Relaxed structures: amorphous Al41Hf22Zr21Sc16 oxide

A learned potential made each cell by melting and quenching, and DFT then relaxed it at 0 K.

A cell of the glass, with its volume free (Al16Hf8O65Sc6Zr8), relaxed in r2SCAN+rVV10:
103
Lattice="10.6175 0 0 0 10.6175 0 0 0 10.6175" pbc="T T T"
Zr 4.671 4.251 0.242
O 9.892 10.603 0.203
Hf 9.228 6.239 0.255
O 10.029 8.162 0.269
Al 6.761 1.381 0.408
O 5.219 6.376 0.44
O 9.4 4.073 0.643
O 2.902 5.218 0.674
Al 4.119 7.778 0.778
O 3.548 2.625 0.982
O 8.223 1.958 1.273
O 0.631 5.889 1.319
O 5.053 9.151 1.261
Al 2.298 1.088 1.444
O 5.915 3.748 1.765
O 1.434 9.844 1.847
O 5.881 1.083 1.867
O 0.707 1.607 2.142
O 8.025 9.494 2.129
Zr 7.918 3.768 2.174
O 8.541 5.888 2.184
O 3.099 7.569 2.233
Al 4.686 2.269 2.289
Al 2.328 5.91 2.291
Sc 9.943 10.378 2.251
Zr 6.055 9.84 2.732
O 3.474 0.933 2.778
O 1.609 4.215 3.181
Sc 10.503 5.402 3.169
O 10.209 8.571 3.185
O 3.835 5.472 3.334
O 6.396 7.688 3.264
Zr 8.398 7.719 3.526
O 9.545 3.63 3.729
Sc 1.577 8.829 3.683
O 1.23 6.651 3.864
O 9.653 0.77 3.99
Zr 0.462 2.258 4.01
O 4.462 2.915 3.953
Zr 4.563 7.252 4.077
O 7.115 3.76 4.195
Al 3.111 4.165 4.25
O 4.916 9.394 4.414
O 6.89 0.865 4.485
Al 3.261 1.303 4.472
O 1.85 0.254 4.731
O 8.975 6.07 4.677
Al 8.383 0.178 5.028
O 2.302 2.73 5.023
Al 8.507 4.404 5.037
O 2.936 7.959 4.999
O 8.282 9.016 5.127
Hf 5.957 2.467 5.402
O 4.457 1.057 5.692
O 0.636 8.937 5.825
O 2.968 5.007 5.884
Hf 1.489 6.783 5.941
O 5.357 6.791 5.914
O 0.395 4.936 6.045
O 0.252 2.056 6.133
Al 4.744 9.996 6.079
O 8.861 0.538 6.697
O 8.464 3.792 6.695
O 5.491 4.045 6.661
Zr 1.38 0.022 6.795
Hf 1.677 3.551 6.911
Sc 9.409 8.573 6.871
Al 6.447 7.709 6.995
O 6.205 9.502 7.011
O 8.037 7.009 7.123
O 6.453 1.733 7.235
O 10.587 7.058 7.238
O 3.376 9.718 7.175
Hf 4.362 5.584 7.43
Al 9.701 2.104 7.506
O 2.816 6.986 7.522
O 2.495 1.801 7.699
Zr 9.494 5.461 7.684
Hf 7.404 0.224 8.171
O 10.616 3.618 8.227
Sc 6.771 3.447 8.34
O 5.507 7.217 8.397
Al 2.864 8.499 8.36
O 0.221 0.995 8.458
O 1.254 9.279 8.467
O 2.646 4.502 8.565
O 8.694 9.31 8.591
O 8.446 2.046 8.867
O 5.393 4.861 9.065
Al 1.72 1.559 9.237
O 7.908 5.329 9.315
O 10.568 5.906 9.395
Al 6.445 6.482 9.722
O 5.987 2.578 10.006
O 2.928 8.221 10.12
Hf 1.317 4.681 10.165
O 7.158 10.52 10.172
O 2.264 0.408 10.41
O 1.123 2.731 10.407
Al 8.517 9.213 10.429
Sc 9.741 2.13 10.497
O 7.656 7.578 10.477
Hf 1.063 9.28 10.529

A cell of the glass, with its volume free (Al14Hf8O62Sc6Zr8), relaxed in r2SCAN+rVV10:
98
Lattice="10.532 0 0 0 10.532 0 0 0 10.532" pbc="T T T"
O 5.385 9.345 0.239
O 2.416 8.698 0.263
O 1.486 3.41 0.772
O 2.548 6.318 0.789
Zr 0.782 5.313 0.864
Hf 9.035 7.65 0.93
O 1.462 0.616 0.959
O 9.374 1.229 1.045
O 7.354 2.901 1.349
O 4.027 0.959 1.482
O 6 5.216 1.614
O 8.009 9.254 1.632
Al 6.264 9.477 1.75
O 0.275 7.181 1.827
Zr 0.524 2.191 2.018
Sc 5.409 2.393 2.072
O 9.93 4.318 2.21
Sc 2.218 7.761 2.226
O 6.468 0.573 2.346
O 3.882 3.614 2.473
Zr 7.852 4.473 2.564
O 8.153 6.561 2.605
Zr 8.41 0.527 2.942
O 1.726 4.985 2.906
O 5.879 8.328 3.026
Al 3.377 0.676 3.15
O 3.28 9.469 3.215
O 2.036 1.831 3.327
Sc 4.699 5.236 3.288
O 3.638 6.93 3.383
O 9.633 2.066 3.486
O 9.8 9.822 3.546
Al 2.529 3.543 3.704
O 6.342 3.628 3.672
Al 7.098 7.309 3.819
O 4.661 1.497 4.041
Hf 0.191 5.319 4.09
Al 4.383 8.355 4.178
O 0.687 7.322 4.364
O 8.835 4.585 4.561
O 5.996 6.239 4.744
Al 9.951 8.576 4.691
O 7.665 1.391 4.837
O 0.832 3.58 4.811
O 3.626 4.213 4.919
O 8.234 8.013 5.003
Hf 5.931 2.382 5.25
Zr 9.405 2.767 5.401
O 5.686 9.041 5.468
O 3.325 8.301 5.734
Al 1.713 7.621 5.975
O 3.033 0.455 6.119
O 1.468 5.74 6.148
O 0.412 8.927 6.101
Al 7.166 8.496 6.433
Al 2.963 4.713 6.452
Al 5.65 5.76 6.473
O 5.871 3.983 6.573
O 10.527 1.715 6.721
Hf 4.36 9.746 6.851
O 5.582 1.289 6.986
O 8.155 2.479 7.119
O 4.038 5.864 7.203
O 8.517 9.512 7.157
O 6.619 7.019 7.333
Zr 1.843 1.325 7.376
O 2.709 3.286 7.472
O 10.01 4.283 7.505
Al 0.537 5.7 7.745
Hf 7.445 0.706 7.798
O 9.594 6.757 7.858
O 1.48 7.469 7.89
O 6.233 9.522 7.889
Hf 10.206 8.659 7.963
Al 9.754 2.664 8.267
Sc 5.511 3.049 8.435
O 1.09 10.158 8.44
O 3.881 8.8 8.62
Sc 8.465 5.297 8.94
O 3.326 1.225 9.033
O 9.008 0.987 9.083
O 0.765 2.128 9.137
O 6.573 4.648 9.201
O 1.577 5.278 9.214
Zr 5.949 7.989 9.243
O 6.646 1.653 9.464
Hf 2.805 7.137 9.464
Sc 2.483 3.286 9.57
O 8.963 3.449 9.686
O 4.704 6.535 9.867
O 9.92 8.907 10.033
Hf 0.127 0.28 10.089
O 4.397 3.674 10.066
O 7.512 7.262 10.117
Al 8.105 2.138 10.46
Al 5.438 5.049 10.496
O 9.604 5.911 10.479
Zr 3.503 10.365 10.468

A cell of the glass, with its volume free (Al16Hf8O65Sc6Zr8), relaxed in r2SCAN+rVV10:
103
Lattice="10.6423 0 0 0 10.6423 0 0 0 10.6423" pbc="T T T"
Hf 5.658 1.427 0.003
O 1.597 2.804 0.118
Al 0.042 3.448 0.11
Zr 4.961 9.012 0.165
O 9.569 8.891 0.541
Hf 9.339 0.414 0.617
Al 3.256 3.236 0.602
Zr 3.23 6.266 0.563
Zr 1.884 0.702 0.699
O 5.338 5.792 0.913
O 5.172 3.212 0.996
Al 8.276 3.631 1.34
O 7.597 1.955 1.443
O 5.589 0.007 1.46
O 9.348 6.535 1.478
O 1.39 6.862 1.549
O 0.154 1.044 1.672
O 9.985 3.884 1.694
O 2.944 4.65 1.841
O 4.001 7.975 1.764
O 3.127 1.951 1.938
O 6.755 8.134 2.007
Al 5.589 4.544 2.098
Zr 8.79 8.306 2.325
O 2.298 10.243 2.391
O 8.494 10.318 2.37
O 7.313 4.486 2.552
Sc 0.03 5.528 2.703
Sc 2.152 8.342 2.841
Zr 6.952 0.768 3.132
O 0.073 8.303 3.27
Hf 5.38 8.047 3.403
Hf 3.387 0.938 3.572
Al 3.046 4.934 3.634
O 4.885 4.622 3.654
O 4.351 9.754 3.885
O 3.461 6.798 3.971
O 5.323 1.712 4.131
Al 7.676 5.209 4.142
O 1.359 5.259 4.173
O 9.389 5.494 4.293
O 6.623 6.609 4.418
O 6.708 9.737 4.391
O 3.113 3.3 4.542
O 8.14 1.417 4.686
O 1.867 1.083 4.875
Al 0.173 8.566 4.992
O 2.115 8.806 4.995
O 7.139 3.971 5.342
O 9.015 8.488 5.322
Zr 5.038 3.455 5.367
O 10.572 3.428 5.584
Al 3.206 7.515 5.59
Al 5.283 9.942 5.601
Al 0.258 5.346 5.716
O 4.934 8.119 5.727
Sc 8.28 10.282 5.884
Hf 8.777 2.834 6.046
O 0.42 7.134 5.976
O 0.221 10.021 6.048
Al 2.076 10.336 5.981
Hf 1.817 2.841 6.089
Al 5.969 6.673 6.099
O 3.868 0.174 6.225
O 4.744 5.371 6.205
O 1.75 4.752 6.81
O 6.48 10.378 6.884
O 9.187 1.208 7.117
O 3.834 2.927 7.052
O 9.635 5.517 7.098
O 7.291 7.297 7.055
Hf 9.408 7.572 7.174
O 2.996 7.165 7.282
O 1.502 1.6 7.616
O 2.138 9.953 7.748
Sc 3.404 5.193 7.825
O 8.402 3.501 7.936
O 8.697 9.504 7.897
Zr 10.623 10.631 8.027
Sc 3.547 1.067 8.152
O 5.811 5.824 8.531
O 0.225 8.281 8.615
Al 6.974 10.067 8.579
Al 9.079 4.944 8.707
Al 6.953 7.091 8.784
Hf 2.377 8.3 8.852
O 6.156 2.656 9.111
O 8.652 6.67 9.159
Al 7.954 2.492 9.302
O 5.198 10.549 9.254
O 6.65 8.587 9.591
O 7.637 0.676 9.724
O 4.111 7.522 9.732
O 10.426 4.94 9.843
O 1.738 6.629 9.784
Sc 5.744 4.517 9.933
O 3.601 4.569 9.867
O 0.356 0.087 9.962
O 3.681 1.724 10.11
O 9.51 2.275 10.167
O 7.81 4.185 10.343
Zr 10.446 7.054 10.446
O 2.905 9.649 10.394

A cell of the glass, with its volume free (Al16Hf9O65Sc6Zr7), relaxed in r2SCAN+rVV10:
103
Lattice="10.6007 0 0 0 10.6007 0 0 0 10.6007" pbc="T T T"
Al 2.426 0.764 0.054
O 4.26 0.844 0.123
O 6.488 3.632 0.185
Hf 4.588 2.775 0.55
O 8.397 5.843 0.635
O 8.93 8.626 0.739
O 0.131 4.114 0.797
Sc 6.213 5.717 0.759
Al 1.044 5.675 1.342
Hf 8.775 3.869 1.384
O 2.639 6.649 1.439
O 6.71 10.198 1.473
O 3.8 9.053 1.616
O 2.411 1.359 1.734
O 6.625 7.511 1.695
O 4.569 4.56 1.753
Al 8.437 7.266 1.847
O 10.461 6.886 1.979
O 8.458 1.975 2.172
O 5.603 2.134 2.258
Al 6.997 1.046 2.362
O 1.8 4.627 2.639
O 7.247 4.677 2.593
Al 2.722 7.998 2.626
Al 3.344 5.52 2.747
Zr 5.52 9.038 2.681
O 1.51 9.243 3.018
O 4.353 7.236 3.248
O 9.84 3.925 3.26
Zr 2.327 0.471 3.469
Zr 5.747 3.705 3.614
O 8.588 7.006 3.587
Hf 10.592 7.825 3.814
O 1.973 6.978 3.945
O 4.399 10.446 3.853
O 7.343 0.497 3.988
Al 1.032 3.803 4.013
O 9.504 9.435 4.069
O 0.428 1.048 4.157
Zr 9.109 1.838 4.23
O 4.09 4.824 4.261
O 2.348 2.554 4.427
Sc 8.46 5.162 4.359
O 6.305 8.517 4.547
O 7.544 3.13 4.716
O 6.436 5.329 5.029
Hf 5.186 6.842 5.059
O 5.029 2.562 5.308
Hf 7.967 9.537 5.272
O 10.442 3.15 5.444
O 10.442 6.424 5.395
O 1.763 4.739 5.479
Al 3.369 3.638 5.584
O 2.6 0.138 5.721
Sc 4.87 0.549 5.732
Al 1.894 6.586 5.698
O 9.165 0.766 6.086
Zr 1.076 1.539 6.156
O 3.592 6.827 6.217
O 1.274 8.362 6.248
O 8.471 4.943 6.41
O 6.73 0.007 6.635
Sc 6.56 3.788 6.584
O 8.825 8.213 6.583
Hf 10.476 4.73 6.817
O 2.642 2.621 6.976
O 4.45 4.353 6.965
O 5.905 7.364 6.951
Al 10.483 7.649 7.164
O 1.251 6.179 7.416
Al 8.048 0.842 7.488
Zr 7.718 6.655 7.584
Hf 2.489 9.528 7.559
O 4.222 0.052 7.661
O 0.948 0.25 7.732
O 7.595 2.529 7.749
O 0.241 3.219 8.072
Hf 4.662 6.107 8.073
O 6.515 5.138 8.244
O 9.643 6.215 8.191
Al 3.431 3.291 8.393
O 3.092 7.621 8.605
O 0.164 8.513 8.77
O 8.877 10.513 8.801
O 4.95 2.57 9.034
O 3.127 4.94 9.018
Al 1.989 6.264 8.974
Al 10.593 10.238 9.089
Al 5.083 0.496 9.181
O 7.795 7.762 9.233
Al 7.21 2.664 9.473
O 6.778 0.934 9.611
O 5.511 9.352 9.637
O 2.528 9.864 9.646
O 2.487 2.558 9.908
Hf 0.338 2.759 9.958
O 5.036 6.602 10.047
Sc 9.704 7.173 10.05
O 8.878 2.848 10.168
O 0.865 6.2 10.234
Zr 7.472 9.551 10.173
O 0.528 0.783 10.347
Sc 3.95 8.362 10.333

A cell of the glass, with its volume free (Al14Hf8O62Sc6Zr8), relaxed in r2SCAN+rVV10:
98
Lattice="10.7099 0 0 0 10.7099 0 0 0 10.7099" pbc="T T T"
O 5.625 2.958 0.341
O 8.62 3.465 0.307
O 0.545 4.235 0.299
O 1.299 9.531 0.455
O 8.119 9.962 0.454
O 5.55 0.028 0.689
Al 6.539 1.514 0.711
O 1.819 1.682 0.683
Zr 8.383 7.688 0.786
O 10.136 6.493 0.859
Al 4.446 3.953 1.033
O 4.052 8.545 0.98
Al 3.679 6.82 1.063
O 4.995 5.645 1.256
Hf 9.533 4.66 1.53
O 10.05 0.575 1.639
Sc 1.708 3.346 1.681
O 7.821 5.863 1.78
O 9.789 8.835 1.761
Sc 0.741 7.747 1.883
Al 4.601 9.934 1.93
Hf 1.309 0.376 2.131
O 7.443 1.408 2.259
O 2.475 6.481 2.269
O 3.321 0.326 2.371
O 3.545 3.521 2.439
Al 6.272 5.63 2.535
O 7.37 8.571 2.582
Zr 8.551 10.252 2.723
O 0.525 4.515 2.909
O 1.417 9.34 3.171
O 1.014 2.01 3.258
O 6.101 4.026 3.321
Al 7.365 2.735 3.442
O 8.98 3.556 3.416
O 4.915 9.469 3.593
O 0.296 7.076 3.717
O 5.26 1.64 3.848
O 5.827 6.727 3.803
Al 4.404 3.263 3.973
Hf 1.864 5.725 4.097
Al 6.314 8.483 4.053
Al 0.062 3.236 4.168
Sc 3.587 0.298 4.361
O 9.673 9.704 4.439
O 7.231 10.251 4.609
O 3.8 4.961 4.688
O 3.259 2.305 5.037
Zr 0.713 8.685 4.953
Al 6.164 0.852 5.124
O 7.305 2.196 5.187
O 1.253 4.197 5.303
O 1.875 7.06 5.589
O 2.31 9.965 5.621
O 10.111 2.547 5.656
Zr 5.472 5.909 5.731
O 6.772 8.021 5.762
O 4.878 0.203 6.163
Sc 8.407 3.454 6.179
O 7.449 5.194 6.248
Hf 8.456 9.412 6.181
O 4.363 7.526 6.381
Zr 2.729 3.398 6.594
O 9.973 8.159 6.647
O 4.95 4.064 6.691
O 9.334 0.196 7.069
O 1.871 1.36 7.186
Sc 2.629 7.073 7.361
Al 5.758 8.212 7.376
Hf 3.25 10.537 7.354
Hf 10.53 1.674 7.467
O 7.165 9.342 7.836
O 5.916 6.472 7.925
O 8.987 2.9 8.023
O 3.115 5.183 8.006
Al 7.424 5.615 8.011
O 2.196 8.883 8.096
O 3.85 2.462 8.299
O 1.201 3.474 8.299
O 0.819 6.531 8.347
Al 10.013 7.401 8.287
O 4.744 9.158 8.637
Zr 4.813 4.094 8.718
O 8.836 6.215 8.668
O 6.859 4.13 8.832
O 3.064 0.207 9.397
O 0.169 0.986 9.352
Sc 2.131 1.949 9.475
Al 8.001 2.916 9.494
Hf 1.542 5.112 9.509
O 9.724 8.542 9.613
O 7.305 1.301 9.802
Zr 6.583 9.789 9.754
Hf 2.903 9.033 9.987
O 2.728 6.879 10.247
O 6.759 7.937 10.336
O 3.215 4.073 10.453
Zr 10.085 10.276 10.525

A cell of the glass, with its volume free (Al16Hf8O65Sc6Zr8), relaxed in r2SCAN+rVV10:
103
Lattice="10.5475 0 0 0 10.5475 0 0 0 10.5475" pbc="T T T"
O 4.548 0.268 0.101
O 3.966 4.138 0.115
Hf 3.419 2.063 0.284
O 8.276 8.013 0.258
O 9.913 2.311 0.629
O 7.177 2.145 0.677
O 8.768 4.702 0.719
O 1.825 0.769 0.832
Al 2.266 4.747 0.894
O 0.254 7.775 1.194
O 5.704 8.797 1.223
Al 9.58 9.062 1.186
Zr 6.169 0.413 1.311
O 3.144 8.481 1.431
O 6.399 6.351 1.556
Al 0.416 1.378 1.718
O 4.694 2.013 1.845
O 3.424 5.817 1.898
Al 7.311 8.019 1.852
Zr 8.444 3.166 2
O 0.747 5.085 1.991
O 8.042 9.737 2.046
O 2.562 3.321 2.148
Sc 4.591 4.146 2.445
Hf 4.589 7.389 2.523
O 10.439 10.33 2.487
O 6.524 3.87 2.643
Al 10.478 6.59 2.621
O 8.74 7.028 2.679
O 10.482 2.455 3.026
Sc 2.138 9.32 3.023
Al 8.891 0.102 3.346
O 5.498 0.239 3.309
O 7.918 1.546 3.317
Sc 7.155 5.815 3.415
O 1.223 7.584 3.412
Al 4.166 1.409 3.466
O 6.492 7.899 3.504
Zr 1.181 3.93 3.599
O 2.569 0.786 3.827
O 8.387 4.181 3.876
O 3.93 8.681 3.905
O 5.054 5.747 3.955
O 4.628 2.897 4.28
O 10.483 5.654 4.283
Sc 6.373 9.559 4.683
Zr 6.698 2.61 4.754
O 8.412 9.816 4.782
O 2.432 4.799 5.051
Al 9.366 4.516 5.247
O 1.908 9.209 5.306
Zr 1.285 7.154 5.361
O 0.215 3.501 5.527
O 0.191 0.541 5.582
Al 2.042 0.568 5.585
Al 3.704 8.81 5.694
O 6.173 0.953 5.828
Hf 4.338 5.25 5.809
O 3.231 7.098 6.017
Al 9.622 9.776 6.035
O 6.024 4.002 6.149
O 10.11 8.109 6.057
O 5.477 8.62 6.137
O 8.406 2.845 6.158
O 3.621 0.019 6.333
O 8.314 5.473 6.274
O 2.007 2.194 6.524
Al 1.556 4.27 6.605
O 0.658 5.859 6.869
Zr 10.146 1.921 7.03
O 5.32 6.228 7.275
Hf 9.425 6.743 7.446
O 9.089 0.036 7.505
Zr 5.079 0.726 7.603
O 3.215 4.491 7.553
Hf 7.439 4.008 7.682
Al 5.944 7.866 7.744
O 7.739 7.913 7.832
O 0.601 3.57 8.017
O 6.422 2.166 8.289
Al 2.069 2.46 8.346
O 5.176 9.435 8.437
O 0.905 1.081 8.529
O 3.656 1.797 8.776
O 8.85 2.697 8.786
O 8.906 5.283 8.801
O 10.335 7.881 8.841
Zr 4.441 5.443 9.063
Sc 8.611 9.327 9.085
O 6.371 4.695 9.27
O 5.694 7.221 9.534
Al 7.574 1.716 9.556
O 3.241 6.964 9.633
O 2.272 9.282 9.55
Al 1.141 0.02 9.854
O 7.303 0.025 9.904
Hf 10.26 3.938 9.92
O 1.737 3.092 10.148
O 1.132 5.501 10.148
Hf 1.287 7.507 10.053
Hf 4.288 8.756 10.189
Sc 7.473 6.078 10.313
O 10.112 10.043 10.38
